Relaxed crystal structures

InAsTe3 (Cm), no spin, relaxed in r2SCAN+rVV10:
{"group": "Cm", "cell": {"a": 7.459, "b": 4.125, "c": 10.109, "beta": 100.81}, "sites": [["In", "2a", 0, 0, 0], ["As", "2a", 0.2125, 0, 0.6131], ["Te", "2a", 0.3602, 0, 0.1523], ["Te", "2a", 0.5465, 0, 0.7962], ["Te", "2a", 0.8061, 0, 0.4594]]}
